Relaxed point defects in CuIn2Mg4AgAlLiS10 (P21)

Each is one defect in a periodic cell, named by the atoms that it adds and removes. Nearby atoms may have rearranged, and its site needn't be the most stable one. Unless it was free, the lattice is the bulk crystal's, which may come from another functional.

In in place of one S atom (Ag4Al4Cu4In9Li4Mg16S39, charge -2, atomic moments summing to 0.4 μB), relaxed in r2SCAN:
80
Lattice="8.0104 -6.4714 0.0352 8.0104 6.4714 0.0352 -1.9286 0 17.0889" pbc="T T T"
S 5.956 -0.669 1.016
S 14.032 -0.682 1.048
In 5.907 -3.159 1.074
In 6.046 3.3 1.133
S 1.992 -0.828 1.247
S 10.004 -0.847 1.241
Cu 10.016 -3.169 1.28
Cu 10.009 3.318 1.261
S 7.984 -3.926 2.18
S 8.099 2.425 2.249
Mg 7.948 -0.025 2.291
Mg 12.048 -0.031 2.319
Mg -0.045 0.092 2.278
Mg 4.005 0.093 2.316
S 11.904 2.426 2.283
S 3.969 2.546 2.263
S 4.432 -1.019 4.43
S 7.607 5.458 4.437
Mg 7.737 -3.228 4.511
Mg 4.017 -3.451 4.637
S 7.93 -0.789 4.625
S 12.098 -0.81 4.646
Mg 8.01 3.044 4.626
Mg 4.152 3.201 4.658
Ag 2.054 -1.143 5.286
In 1.87 1.813 5.438
Al 6.057 -0.103 5.728
S 6.068 2.152 5.731
S 5.963 -4.339 5.752
Al 13.971 -0.128 5.752
Ag 10.028 0.111 5.878
S 10.009 2.675 5.942
S 1.622 0.16 7.356
S 6.005 -0.85 7.822
S 6.051 5.494 7.799
In 10.166 -3.247 7.882
Li 6.257 -3.289 8.037
Li 6.168 3.024 8.072
S 9.973 -0.723 8.246
In 10.342 3.673 8.512
In 3.707 -0.197 8.86
Li -0.108 0.134 9.028
In 12.122 -0.085 9.144
S 4.166 2.296 9.137
S 4.379 -4.164 9.159
Li 7.929 0.008 9.227
S 8.119 -3.948 9.427
S 8.188 2.471 9.363
S 0.098 -0.948 11.355
S 4.074 -0.645 11.43
Al 8.108 3.242 11.446
Ag 4.133 -3.171 11.474
Al 8.093 -3.203 11.494
S 8.067 -0.934 11.529
Ag 4.052 3.136 11.478
S 12.144 -0.766 11.554
Mg 2.035 0.028 12.498
Mg 6.089 0.031 12.55
Mg 10.065 0.021 12.532
S 6.287 -4.01 12.63
Mg 14.184 0.017 12.574
S 1.872 2.475 12.625
S 6.305 2.477 12.592
S 9.928 2.479 12.58
Mg 10.038 3.299 14.847
Mg 6.123 -3.179 14.892
Mg 10.056 -3.17 14.92
S 2.14 -0.719 14.862
S 6.004 -0.721 14.907
S 10.16 -0.714 14.9
Mg 6.133 3.299 14.86
S 6.026 5.752 14.896
S 4.045 -4.066 15.855
Cu 4.065 0.096 15.907
Cu 12.088 0.083 15.942
S 4.097 2.417 15.893
In 0.079 0.062 16.008
In 8.083 0.075 16.019
S 8.09 2.563 16.136
S 8.085 -3.927 16.162

In in place of one Li atom (Ag4Al4Cu4In9Li3Mg16S40, charge +2), loosely relaxed in r2SCAN:
80
Lattice="8.0104 -6.4714 0.0352 8.0104 6.4714 0.0352 -1.9286 0 17.0889" pbc="T T T"
S 6.001 -0.755 1.019
In 5.997 -3.234 1.093
S 14.017 -0.752 1.063
In 5.995 3.243 1.086
Cu 10.02 -3.22 1.229
S 2.002 -0.911 1.226
Cu 10.019 3.249 1.217
S 10.018 -0.909 1.265
S 8.075 -4.015 2.246
Mg -0.034 0.01 2.198
Mg 4.034 -0.019 2.234
Mg 7.968 -0.022 2.242
S 3.93 2.434 2.244
S 8.07 2.432 2.217
Mg 12.043 0.009 2.259
S 11.934 2.455 2.287
Mg 7.932 -3.278 4.547
Mg 3.973 3.247 4.51
Mg 8.018 3.259 4.467
Mg 4.063 -3.277 4.562
S 4.187 -0.807 4.583
S 7.827 -0.81 4.594
S 12.201 -0.799 4.606
S 7.846 5.683 4.59
Ag 2.018 0.019 5.586
Ag 10.008 0.003 5.591
Al 14.02 0.005 5.627
S 6.007 -4.225 5.747
S 9.979 -3.912 5.737
Al 6.003 -0.079 5.658
S 6.02 2.276 5.674
S 9.974 2.547 5.702
S 6.094 -0.739 7.821
S 14.086 -0.794 7.853
Li 6.127 -3.227 7.974
S 1.966 -0.745 8.042
In 6.076 3.194 7.971
In 10.09 3.274 8.027
In 9.93 -3.179 8.069
S 9.997 -0.722 8.061
S 4.117 -3.97 9.082
In 4.076 -0.102 9.091
S 4.054 2.461 9.137
Li 8.004 -0.082 9.221
Li 0.022 0.015 9.206
In 12.029 0.049 9.167
S 8.025 2.444 9.315
S 8.016 -4.024 9.352
S 0.061 -0.978 11.399
S 8.099 -0.977 11.443
S 4.116 -0.672 11.449
Al 8.089 -3.235 11.502
S 12.136 -0.686 11.486
Ag 4.096 -3.218 11.567
Al 8.07 3.258 11.555
Ag 4.067 3.261 11.658
S 1.88 2.42 12.543
S 9.899 2.423 12.535
S 6.269 -4.034 12.562
Mg 6.168 -0.051 12.618
Mg 2.024 -0.034 12.555
Mg 10.042 -0.04 12.601
S 6.259 2.412 12.552
Mg 14.169 -0.007 12.663
Mg 6.126 -3.242 14.899
Mg 10.051 -3.238 14.905
S 2.162 -0.795 14.859
S 6.013 -0.791 14.917
S 10.176 -0.787 14.908
Mg 6.121 3.227 14.899
Mg 10.062 3.226 14.887
S 6.015 5.676 14.913
S 4.077 -4.144 15.879
Cu 4.071 0.019 15.916
S 4.073 2.327 15.877
In 0.09 -0.004 16
In 8.095 -0.003 16.04
Cu 12.092 0.021 15.958
S 8.09 -3.996 16.129
S 8.095 2.479 16.113

In in place of one Ag atom (Ag3Al4Cu4In9Li4Mg16S40, charge +2), relaxed in r2SCAN:
80
Lattice="8.0104 -6.4714 0.0352 8.0104 6.4714 0.0352 -1.9286 0 17.0889" pbc="T T T"
S 6.007 -0.745 1.044
In 5.999 -3.227 1.089
S 14.008 -0.744 1.073
In 5.991 3.245 1.086
Cu 10.021 -3.194 1.214
S 2.004 -0.9 1.206
Cu 10.018 3.252 1.218
S 10.015 -0.884 1.258
Mg -0.027 0.037 2.125
S 8.085 -4.002 2.242
Mg 4.019 0.042 2.154
Mg 7.981 0.02 2.238
S 8.072 2.473 2.239
Mg 12.035 0.027 2.261
S 3.915 2.474 2.263
S 11.934 2.48 2.296
Mg 7.911 -3.242 4.521
Mg 7.929 3.153 4.537
Mg 4.044 -3.323 4.578
S 4.119 -0.761 4.596
S 7.783 -0.792 4.587
S 12.238 -0.79 4.603
Mg 4.07 3.233 4.557
S 7.885 5.71 4.612
Ag 10.011 0.028 5.588
S 6.018 -4.189 5.72
In 1.992 -0.035 5.725
Al 6.025 0.037 5.723
S 5.992 2.283 5.723
S 9.962 2.611 5.729
S 9.968 -3.992 5.761
Al 13.981 0.036 5.765
S 6.072 -0.804 7.807
S 14.103 -0.784 7.849
Li 6.106 -3.252 7.982
S 9.998 -0.764 8.03
Li 6.127 3.247 7.972
S 1.984 -0.768 8.089
In 9.984 3.125 8.144
In 9.99 -3.205 8.242
S 4.107 -3.995 9.061
In 12.09 -0.001 9.106
In 4.168 0.054 9.123
S 4.127 2.503 9.054
Li -0.078 -0.004 9.213
Li 8.009 -0.038 9.209
S 7.984 -4.04 9.361
S 7.984 2.431 9.355
S 0.091 -0.996 11.404
S 8.088 -0.992 11.441
S 4.108 -0.713 11.425
Ag 4.082 -3.267 11.544
Al 8.08 -3.248 11.514
S 12.13 -0.695 11.452
Ag 4.085 3.235 11.548
Al 8.088 3.216 11.508
Mg 2.033 -0.029 12.543
S 1.894 2.423 12.531
S 6.262 -4.059 12.563
Mg 6.156 -0.042 12.599
Mg 10.049 -0.039 12.567
Mg 14.167 -0.043 12.624
S 6.261 2.412 12.555
S 9.902 2.416 12.572
Mg 6.126 -3.246 14.881
Mg 10.054 -3.237 14.881
S 2.174 -0.79 14.863
S 6.007 -0.793 14.912
S 10.179 -0.785 14.897
Mg 6.124 3.22 14.876
Mg 10.056 3.226 14.885
S 6.009 5.675 14.904
S 4.078 -4.14 15.891
Cu 4.078 0.022 15.925
S 4.072 2.333 15.888
In 0.087 0.004 15.957
In 8.097 0.002 16.012
Cu 12.09 0.021 15.951
S 8.092 -3.988 16.126
S 8.089 2.484 16.124

In in place of one Ag atom (Ag3Al4Cu4In9Li4Mg16S40, charge +1, atomic moments summing to 0.7 μB), loosely relaxed in r2SCAN:
80
Lattice="8.0104 -6.4714 0.0352 8.0104 6.4714 0.0352 -1.9286 0 17.0889" pbc="T T T"
S 6.023 -0.753 1.01
S 13.985 -0.753 1.039
In 5.998 -3.234 1.108
In 5.99 3.236 1.107
Cu 10.023 -3.217 1.23
S 2.005 -0.887 1.231
S 10.015 -0.905 1.239
Cu 10.022 3.269 1.222
Mg -0.068 0.01 2.16
Mg 4.058 0.011 2.204
S 8.08 2.442 2.225
S 8.08 -4.015 2.261
Mg 7.984 -0.01 2.25
Mg 12.027 -0.006 2.28
S 11.93 2.448 2.284
S 3.919 2.457 2.283
S 4.335 -0.867 4.522
Mg 7.892 3.132 4.536
S 7.648 5.596 4.509
Mg 4.073 -3.334 4.576
Mg 7.936 -3.234 4.561
S 7.892 -0.774 4.607
S 12.107 -0.773 4.629
Mg 4.035 3.237 4.597
In 1.979 -0.118 5.568
S 6.023 -4.228 5.72
Al 6.078 -0.006 5.698
Al 13.92 -0.008 5.723
Ag 9.998 0.155 5.702
S 5.976 2.244 5.728
S 9.96 2.707 5.741
S 9.963 -3.929 5.789
S 6.097 -0.804 7.816
S 14.083 -0.794 7.835
Li 6.118 -3.254 7.97
Li 6.118 3.234 7.967
S 1.989 -0.734 8.093
S 9.988 -0.727 8.105
In 9.998 -3.19 8.194
In 10.002 3.22 8.165
S 4.119 -3.983 9.065
In 4.144 0.047 9.083
In 12.107 0.014 9.113
S 4.121 2.505 9.068
Li -0.064 -0.003 9.187
Li 7.99 -0.016 9.225
S 8.003 -4.029 9.365
S 7.997 2.446 9.358
S 0.081 -0.984 11.412
S 4.128 -0.687 11.422
Ag 4.083 -3.24 11.536
Al 8.082 -3.248 11.505
S 8.088 -0.989 11.451
S 12.137 -0.686 11.467
Ag 4.08 3.237 11.544
Al 8.086 3.228 11.501
Mg 2.044 -0.028 12.524
S 1.891 2.425 12.541
S 6.263 -4.051 12.569
Mg 6.159 -0.031 12.597
Mg 10.052 -0.03 12.554
Mg 14.167 -0.033 12.635
S 6.265 2.423 12.564
S 9.903 2.426 12.571
Mg 6.129 -3.243 14.885
Mg 10.055 -3.234 14.886
S 2.169 -0.786 14.853
S 6.02 -0.791 14.904
S 10.173 -0.781 14.88
Mg 6.121 3.225 14.882
Mg 10.062 3.231 14.884
S 6.016 5.679 14.912
S 4.081 -4.134 15.891
Cu 4.083 0.025 15.904
Cu 12.082 0.027 15.934
S 4.071 2.337 15.891
In 0.093 -0.001 15.98
In 8.101 0.007 16.014
S 8.094 -3.991 16.129
S 8.093 2.49 16.119

In in place of one Cu atom (Ag4Al4Cu3In9Li4Mg16S40, charge +2), relaxed in r2SCAN:
80
Lattice="8.0104 -6.4714 0.0352 8.0104 6.4714 0.0352 -1.9286 0 17.0889" pbc="T T T"
S 6.009 -0.702 1.017
In 5.872 -3.164 1.07
S 13.995 -0.703 1.05
In 6.106 3.306 1.069
In 10.012 -3.24 1.215
S 2.002 -0.831 1.211
S 10.012 -0.748 1.233
Cu 10.017 3.298 1.243
S 7.946 -4.039 2.332
Mg -0.063 -0.089 2.281
Mg 4.047 -0.082 2.316
Mg 7.905 0.056 2.347
S 8.093 2.494 2.274
S 11.906 2.497 2.332
Mg 12.1 0.058 2.38
S 4.04 2.44 2.351
S 4.198 -0.807 4.607
S 7.837 -0.795 4.607
S 12.201 -0.805 4.632
Mg 7.954 3.229 4.632
S 7.829 5.674 4.615
Mg 4.019 -3.25 4.678
Mg 7.924 -3.223 4.728
Mg 4.046 3.241 4.778
Ag 2.01 -0.019 5.64
S 5.984 -4.236 5.72
Al 6.012 -0.022 5.716
Ag 10.021 0.002 5.687
S 6.025 2.235 5.716
S 9.963 -3.943 5.76
Al 14.017 -0.022 5.751
S 9.963 2.536 5.758
S 6.092 -0.836 7.814
S 14.093 -0.837 7.848
Li 6.104 -3.278 7.986
Li 6.128 3.191 7.985
S 1.966 -0.786 8.07
S 9.976 -0.792 8.106
In 10.003 3.22 8.147
In 10.007 -3.254 8.161
In 4.086 -0.025 9.029
S 4.122 2.441 9.049
S 4.112 -4.027 9.06
In 12.094 -0.019 9.067
Li -0.031 -0.048 9.165
Li 7.983 -0.046 9.205
S 7.999 -4.07 9.346
S 8.007 2.399 9.354
S 0.077 -1.009 11.419
S 4.125 -0.718 11.407
S 12.134 -0.721 11.441
Ag 4.077 -3.257 11.5
Al 8.084 -3.26 11.454
S 8.087 -1.006 11.463
Ag 4.086 3.211 11.491
Al 8.086 3.206 11.463
S 6.266 -4.069 12.539
Mg 2.051 -0.044 12.457
Mg 6.139 -0.027 12.53
Mg 10.067 -0.027 12.487
S 1.889 2.406 12.51
Mg 14.155 -0.045 12.57
S 6.265 2.414 12.554
S 9.9 2.415 12.564
Mg 6.038 -3.19 14.767
Mg 10.146 -3.184 14.768
S 2.193 -0.772 14.831
Mg 6.125 3.232 14.828
Mg 10.057 3.239 14.832
S 5.995 -0.753 14.896
S 10.198 -0.745 14.872
S 5.987 5.693 14.888
S 4.073 -4.108 15.895
In 0.09 -0.128 15.925
Cu 4.069 0.052 15.905
In 8.102 0.084 15.869
Cu 12.094 0.056 15.939
S 4.076 2.361 15.892
S 8.093 -4.012 15.963
S 8.092 2.536 16.134

In in place of one Cu atom (Ag4Al4Cu3In9Li4Mg16S40, charge +1, atomic moments summing to 0.7 μB), relaxed in r2SCAN:
80
Lattice="8.0104 -6.4714 0.0352 8.0104 6.4714 0.0352 -1.9286 0 17.0889" pbc="T T T"
S 6.03 -0.736 1.001
S 13.976 -0.737 1.036
In 5.869 -3.196 1.073
In 6.111 3.274 1.076
S 2.005 -0.788 1.205
S 10.014 -0.631 1.219
Cu 10.018 3.358 1.203
In 10.018 -3.268 1.367
Mg -0.096 -0.115 2.275
Mg 4.085 -0.112 2.313
Mg 7.922 0.084 2.317
S 8.132 2.525 2.271
S 11.87 2.529 2.329
S 7.756 -4.137 2.393
Mg 12.086 0.087 2.353
S 4.245 2.335 2.428
S 4.199 -0.824 4.631
S 7.829 -0.802 4.59
S 12.211 -0.807 4.621
Mg 7.946 3.209 4.623
S 7.832 5.653 4.634
Mg 4.036 -3.267 4.667
Mg 7.886 -3.249 4.688
Mg 4.097 3.218 4.741
Ag 2.009 0.006 5.628
S 9.969 -3.917 5.726
Al 6.02 -0.025 5.715
Ag 10.019 -0.013 5.66
Al 14.017 -0.024 5.747
S 5.973 -4.24 5.783
S 6.05 2.23 5.786
S 9.968 2.528 5.754
S 6.093 -0.841 7.823
S 14.088 -0.838 7.856
Li 6.096 -3.277 8.015
Li 6.127 3.198 8.014
In 10 -3.258 8.127
S 1.966 -0.785 8.066
S 9.977 -0.793 8.096
In 9.998 3.22 8.128
In 4.087 -0.026 9.028
S 4.108 2.441 9.04
S 4.095 -4.025 9.067
In 12.089 -0.017 9.066
Li -0.032 -0.05 9.162
Li 7.985 -0.043 9.194
S 8.006 -4.072 9.34
S 8.011 2.402 9.354
S 0.076 -1.006 11.414
S 8.086 -1.006 11.439
S 4.123 -0.708 11.404
S 12.13 -0.713 11.438
Al 8.086 -3.262 11.451
Ag 4.064 -3.247 11.504
Ag 4.092 3.217 11.482
Al 8.087 3.208 11.464
S 6.256 -4.057 12.519
Mg 2.049 -0.034 12.47
Mg 6.146 -0.037 12.543
Mg 10.058 -0.04 12.505
S 1.899 2.417 12.495
S 6.264 2.409 12.537
Mg 14.152 -0.036 12.578
S 9.897 2.408 12.556
Mg 6.068 -3.205 14.787
Mg 10.107 -3.2 14.793
S 2.193 -0.764 14.824
Mg 6.113 3.246 14.818
Mg 10.065 3.256 14.825
S 6.016 -0.756 14.887
S 10.174 -0.75 14.868
S 5.986 5.698 14.878
S 4.066 -4.11 15.875
In 0.087 -0.064 15.919
Cu 4.082 0.053 15.9
In 8.099 0.116 15.917
Cu 12.081 0.051 15.935
S 4.079 2.363 15.876
S 8.088 -4.012 15.957
S 8.089 2.587 16.099

In in place of one Mg atom (Ag4Al4Cu4In9Li4Mg15S40, charge +1), loosely relaxed in r2SCAN:
80
Lattice="8.0104 -6.4714 0.0352 8.0104 6.4714 0.0352 -1.9286 0 17.0889" pbc="T T T"
S 6.024 -0.737 1.005
In 6.001 -3.277 1.114
S 14.016 -0.713 1.061
In 6.03 3.284 1.097
Cu 10.01 -3.181 1.221
S 2.004 -0.893 1.205
S 10.024 -0.872 1.247
Cu 10.009 3.243 1.225
S 8.087 -4.001 2.256
Mg -0.057 0.023 2.267
In 4.046 0.01 2.285
Mg 8.009 0.028 2.29
Mg 12.041 0.027 2.305
S 3.906 2.497 2.266
S 8.075 2.478 2.256
S 11.926 2.493 2.305
Mg 4.022 -3.314 4.633
Mg 7.935 -3.255 4.588
S 4.151 -0.81 4.625
S 7.804 -0.799 4.575
S 12.195 -0.79 4.605
Mg 7.941 3.221 4.59
S 7.822 5.67 4.589
Mg 4.019 3.241 4.66
Ag 10.002 -0.004 5.649
S 6.003 -4.223 5.706
S 9.957 -3.912 5.745
Ag 1.938 0.024 5.673
Al 6.023 0.005 5.698
Al 14.011 -0.013 5.719
S 5.993 2.253 5.69
S 9.953 2.548 5.751
S 6.071 -0.818 7.795
S 14.089 -0.817 7.831
Li 6.115 -3.273 7.969
Li 6.115 3.205 7.965
In 9.999 -3.237 8.141
S 1.97 -0.781 8.081
S 9.978 -0.771 8.092
In 10.003 3.22 8.144
In 4.084 -0.001 9.05
S 4.115 -4.012 9.056
In 12.094 -0.009 9.075
S 4.112 2.464 9.05
Li -0.036 -0.036 9.169
Li 7.981 -0.036 9.202
S 8.005 -4.053 9.357
S 8.001 2.418 9.356
S 0.076 -0.995 11.423
S 4.129 -0.699 11.417
S 12.132 -0.699 11.449
Al 8.087 -3.257 11.482
Ag 4.086 -3.248 11.51
S 8.086 -0.998 11.454
Ag 4.08 3.226 11.507
Al 8.085 3.217 11.479
Mg 2.05 -0.032 12.493
Mg 10.055 -0.028 12.528
S 1.893 2.421 12.538
S 6.267 -4.053 12.566
Mg 6.151 -0.031 12.574
Mg 14.154 -0.033 12.605
S 6.262 2.42 12.559
S 9.902 2.426 12.568
Mg 6.127 -3.23 14.861
Mg 10.056 -3.217 14.861
S 2.176 -0.771 14.852
S 6.012 -0.774 14.911
S 10.178 -0.764 14.881
Mg 6.122 3.232 14.857
Mg 10.052 3.24 14.862
S 6.006 5.691 14.909
S 4.075 -4.112 15.886
In 0.09 0.033 15.918
Cu 12.081 0.046 15.943
Cu 4.079 0.05 15.898
S 4.069 2.36 15.898
In 8.104 0.02 16.003
S 8.095 -3.968 16.125
S 8.088 2.504 16.118

In in place of one Mg atom (Ag4Al4Cu4In9Li4Mg15S40, charge -1), relaxed in r2SCAN:
80
Lattice="8.0104 -6.4714 0.0352 8.0104 6.4714 0.0352 -1.9286 0 17.0889" pbc="T T T"
S 14.104 -0.574 0.977
Cu 9.844 -3.057 1.119
S 1.853 -1.084 1.104
S 5.771 -0.775 1.102
In 6.083 3.426 1.059
In 5.88 -3.251 1.167
S 9.804 -0.747 1.165
Cu 10.028 3.09 1.237
S 8.053 -3.99 2.231
S 11.909 -3.064 2.211
Mg 0.001 0.024 2.231
Mg 7.759 -0.008 2.237
S 8.017 2.43 2.241
Mg 12.018 -0.382 2.279
S 11.892 2.224 2.306
In 3.63 0.38 2.64
Mg 4.08 -3.551 4.614
Mg 7.991 -3.271 4.552
S 7.859 -0.828 4.576
Mg 7.923 3.148 4.559
Mg 4.068 3.269 4.591
S 7.88 5.611 4.58
S 12.252 -0.739 4.758
S 4.282 -1.168 4.917
Ag 2.093 -0.033 5.529
S 10.016 -3.946 5.729
Al 6.05 -0.127 5.741
Ag 9.993 -0.046 5.669
S 5.976 2.157 5.668
S 9.937 2.493 5.747
S 6.127 -4.271 5.761
Al 14.123 -0.04 5.758
S 6.172 5.62 7.849
S 6.22 -0.782 7.919
Li 6.149 3.151 7.915
Li 6.162 -3.235 7.97
In 10.042 -3.265 8.102
S 2.022 -0.751 8.056
S 10.024 -0.793 8.126
In 10.049 3.256 8.081
S 4.148 -4.012 9.028
In 4.146 -0.011 9.024
In 12.157 -0.017 9.042
S 4.151 2.461 9.055
Li 0.038 -0.026 9.174
Li 8.083 0.012 9.258
S 8.063 2.448 9.344
S 8.05 -4.045 9.369
S 0.099 -0.98 11.409
S 4.12 -0.686 11.408
S 12.146 -0.672 11.433
Ag 4.106 -3.24 11.484
Al 8.12 -3.235 11.488
S 8.106 -0.975 11.478
Ag 4.105 3.249 11.503
Al 8.121 3.23 11.468
Mg 2.053 -0.004 12.511
S 6.291 2.424 12.527
S 6.29 -4.022 12.554
Mg 6.138 -0.029 12.571
Mg 10.083 -0.021 12.565
Mg 14.174 -0.002 12.574
S 9.928 2.438 12.566
S 1.921 2.451 12.55
S 2.13 -0.734 14.835
Mg 6.085 3.255 14.835
S 5.96 5.702 14.819
Mg 6.092 -3.214 14.884
Mg 10.039 -3.24 14.921
S 5.925 -0.763 14.876
S 10.131 -0.777 14.891
Mg 10.041 3.291 14.87
S 4.039 -4.063 15.877
Cu 12.063 0.104 15.86
S 4.074 2.35 15.902
In 0.022 -0.032 15.988
Cu 4.016 0.01 16.038
In 8.021 0.053 15.953
S 8.05 -4.004 16.106
S 8.061 2.52 16.058

Mg in place of one Li atom (Ag8Al8Cu8In16Li7Mg33S80, charge +1), relaxed in r2SCAN:
160
Lattice="8.0104 -12.9429 0.0352 8.0104 12.9429 0.0352 -1.9286 0 17.0889" pbc="T T T"
S 6.001 -7.204 1.03
S 6 -0.742 1.033
S 6.001 5.737 1.034
In 5.994 -9.688 1.124
In 5.993 -3.228 1.127
S 14.012 -0.733 1.066
In 5.992 3.256 1.11
In 5.992 9.727 1.125
Cu 2.003 -3.198 1.201
Cu 10.017 -3.198 1.237
S 2.002 -0.882 1.226
Cu 2.005 3.273 1.2
Cu 10.02 3.273 1.227
S 10.012 -7.354 1.26
S 10.018 -0.882 1.262
S 10.019 5.59 1.26
S 8.076 -10.482 2.25
Mg -0.043 0.005 2.238
S 8.073 2.452 2.233
Mg 4.035 -6.458 2.268
Mg 7.968 -6.465 2.275
S 3.915 -4.002 2.27
S 8.078 -4.009 2.253
S 11.929 -4.002 2.308
Mg 4.03 0 2.258
Mg 7.97 -0.006 2.265
Mg 12.046 0.011 2.302
S 3.924 2.459 2.262
S 11.928 2.466 2.298
Mg 4.026 6.491 2.253
Mg 7.975 6.485 2.26
S 8.073 8.935 2.253
Mg 7.983 3.237 4.519
Mg 7.932 -9.725 4.561
S 4.193 -7.272 4.58
S 7.824 -7.269 4.596
Mg 4.037 -3.261 4.603
Mg 7.94 -3.259 4.568
Mg 12.048 -3.259 4.642
S 4.185 -0.788 4.588
S 7.825 -0.79 4.599
S 12.204 -0.804 4.612
Mg 4.005 3.23 4.568
Mg 12.061 3.214 4.625
S 4.182 5.672 4.576
S 7.834 5.677 4.594
Mg 7.936 9.687 4.568
S 7.82 12.141 4.592
Ag 10.002 -6.456 5.638
Ag 1.986 -0.003 5.608
Ag 10.021 -0.012 5.645
Al 6.001 6.459 5.638
Ag 10.026 6.488 5.641
S 6.006 -10.687 5.708
Al 6.003 -6.473 5.675
S 6.004 -4.21 5.708
S 1.954 -3.909 5.698
S 9.968 -3.909 5.739
Al 6.002 -0.038 5.674
Al 14.012 -0.006 5.707
S 6.018 2.27 5.695
S 9.968 2.545 5.72
S 1.96 2.552 5.701
S 6.004 8.705 5.718
S 6.082 -7.27 7.802
S 6.099 -0.768 7.817
S 14.099 -0.802 7.835
S 6.067 5.662 7.81
Li 6.108 -9.728 7.959
Li 6.116 -3.248 7.96
Mg 6.088 3.195 7.976
Li 6.118 9.692 7.959
S 9.979 -7.223 8.093
In 1.982 -3.246 8.077
In 9.998 -3.227 8.115
S 1.965 -0.767 8.061
S 9.986 -0.759 8.1
In 1.947 3.259 8.062
In 10.068 3.268 8.075
S 9.987 5.725 8.099
In 4.103 -6.45 9.045
S 4.108 -3.98 9.058
S 12.126 -3.989 9.092
In 4.076 -0.068 9.066
In 12.107 -0.011 9.077
S 4.072 2.445 9.091
S 12.125 2.466 9.109
In 4.047 6.5 9.088
Li 7.972 -6.486 9.203
Li -0.034 -0.03 9.17
Li 8.003 -0.048 9.22
Li 8.004 6.466 9.216
S 8.022 2.452 9.33
S 8.009 -10.513 9.357
S 8.011 -4.028 9.356
S 8.002 8.905 9.357
S 4.125 -7.147 11.416
S 0.078 -0.985 11.418
S 4.125 -0.683 11.445
S 4.128 5.785 11.439
Al 8.088 -9.709 11.489
S 8.09 -7.451 11.452
Ag 4.086 -3.246 11.524
Al 8.093 -3.247 11.489
S 8.091 -0.983 11.462
S 12.139 -0.678 11.456
Al 8.079 3.243 11.509
S 8.081 5.491 11.453
Al 8.089 9.699 11.489
Ag 12.095 -3.227 11.557
Ag 4.076 3.246 11.564
Ag 12.1 3.248 11.559
S 1.891 -4.035 12.544
Mg 2.032 -0.029 12.533
S 1.889 2.43 12.542
S 6.27 -10.507 12.564
Mg 6.152 -6.49 12.59
Mg 10.047 -6.492 12.57
S 6.272 -4.034 12.569
S 9.908 -4.037 12.578
Mg 6.162 -0.032 12.606
Mg 10.062 -0.031 12.559
Mg 14.165 -0.022 12.628
S 6.265 2.43 12.561
S 9.897 2.434 12.554
Mg 6.155 6.464 12.606
Mg 10.061 6.455 12.554
S 6.267 8.911 12.568
Mg 6.123 -9.7 14.883
S 6.015 -7.245 14.905
Mg 2.049 -3.227 14.857
Mg 6.124 -3.233 14.888
Mg 10.061 -3.227 14.892
S 2.163 -0.771 14.862
S 6.014 -0.776 14.917
S 10.179 -0.771 14.891
Mg 2.043 3.247 14.855
Mg 6.124 3.244 14.889
Mg 10.063 3.245 14.882
S 2.165 5.7 14.861
S 6.016 5.696 14.912
S 10.175 5.7 14.884
Mg 6.124 9.715 14.888
S 6.013 12.169 14.908
Cu 4.075 -6.435 15.92
S 4.077 -4.12 15.898
Cu 4.074 0.036 15.927
S 4.075 2.352 15.889
S 12.088 2.356 15.931
Cu 4.076 6.511 15.924
S 4.079 8.826 15.9
In 8.096 -6.456 16.03
In 0.084 0.015 15.996
In 8.103 0.014 16.032
Cu 12.088 0.04 15.958
In 8.104 6.487 16.031
S 8.092 -3.973 16.129
S 0.079 2.5 16.093
S 8.094 2.5 16.118
S 8.091 8.969 16.129
